Relaxed structures from a DFT study of an adlayer of Al(CH3) on Ru(10-15)

They can include metastable forms and reference structures, such as a clean host or a free molecule. Learned potentials proposed many of the starting structures, and made any amorphous part.

A slab (Ru80), relaxed in rev-vdW-DF2 with the first 40 atoms held:
80
Lattice="12.5651 0 0 -1.1695 10.7792 0 0 0 25" pbc="T T F"
Ru 6.883 0.747 6
Ru 6.591 3.442 6
Ru 6.299 6.136 6
Ru 6.006 8.831 6
Ru 0.308 0.034 6.134
Ru 0.016 2.728 6.134
Ru -0.276 5.423 6.134
Ru -0.569 8.118 6.134
Ru 4.544 1.856 6.803
Ru 4.252 4.551 6.803
Ru 3.96 7.246 6.803
Ru 3.667 9.941 6.803
Ru 10.535 1.143 6.937
Ru 10.242 3.838 6.937
Ru 9.95 6.533 6.937
Ru 9.657 9.227 6.937
Ru 2.498 0.271 7.607
Ru 2.205 2.966 7.607
Ru 1.913 5.661 7.607
Ru 1.621 8.355 7.607
Ru 8.196 2.252 7.741
Ru 7.903 4.947 7.741
Ru 7.611 7.642 7.741
Ru 7.318 10.337 7.741
Ru 0.159 1.381 8.411
Ru -0.134 4.075 8.411
Ru -0.426 6.77 8.411
Ru -0.718 9.465 8.411
Ru 6.149 0.667 8.544
Ru 5.857 3.362 8.544
Ru 5.564 6.057 8.544
Ru 5.272 8.752 8.544
Ru 10.385 2.49 9.214
Ru 10.092 5.185 9.214
Ru 9.8 7.88 9.214
Ru 9.508 10.574 9.214
Ru 3.81 1.777 9.348
Ru 3.518 4.471 9.348
Ru 3.225 7.166 9.348
Ru 2.933 9.861 9.348
Ru 8.348 0.906 10.008
Ru 8.056 3.601 10.009
Ru 7.763 6.296 10.008
Ru 7.471 8.991 10.009
Ru 1.768 0.191 10.113
Ru 1.476 2.886 10.113
Ru 1.183 5.581 10.113
Ru 0.891 8.276 10.113
Ru 6.001 2.015 10.796
Ru 5.708 4.71 10.796
Ru 5.416 7.405 10.796
Ru 5.123 10.1 10.796
Ru 11.967 1.299 10.936
Ru 11.674 3.994 10.936
Ru 11.382 6.688 10.936
Ru 11.09 9.383 10.936
Ru 3.926 0.426 11.648
Ru 3.634 3.121 11.648
Ru 3.341 5.816 11.648
Ru 3.049 8.511 11.648
Ru 9.628 2.407 11.743
Ru 9.336 5.103 11.743
Ru 9.043 7.798 11.743
Ru 8.751 10.493 11.743
Ru 1.58 1.533 12.321
Ru 1.287 4.228 12.321
Ru 0.995 6.923 12.321
Ru 0.702 9.618 12.321
Ru 7.551 0.821 12.468
Ru 7.258 3.515 12.47
Ru 6.965 6.21 12.469
Ru 6.673 8.905 12.47
Ru 11.888 2.654 13.082
Ru 11.596 5.349 13.082
Ru 11.304 8.043 13.082
Ru 11.011 10.738 13.082
Ru 5.322 1.941 13.231
Ru 5.029 4.636 13.231
Ru 4.737 7.331 13.231
Ru 4.445 10.026 13.231
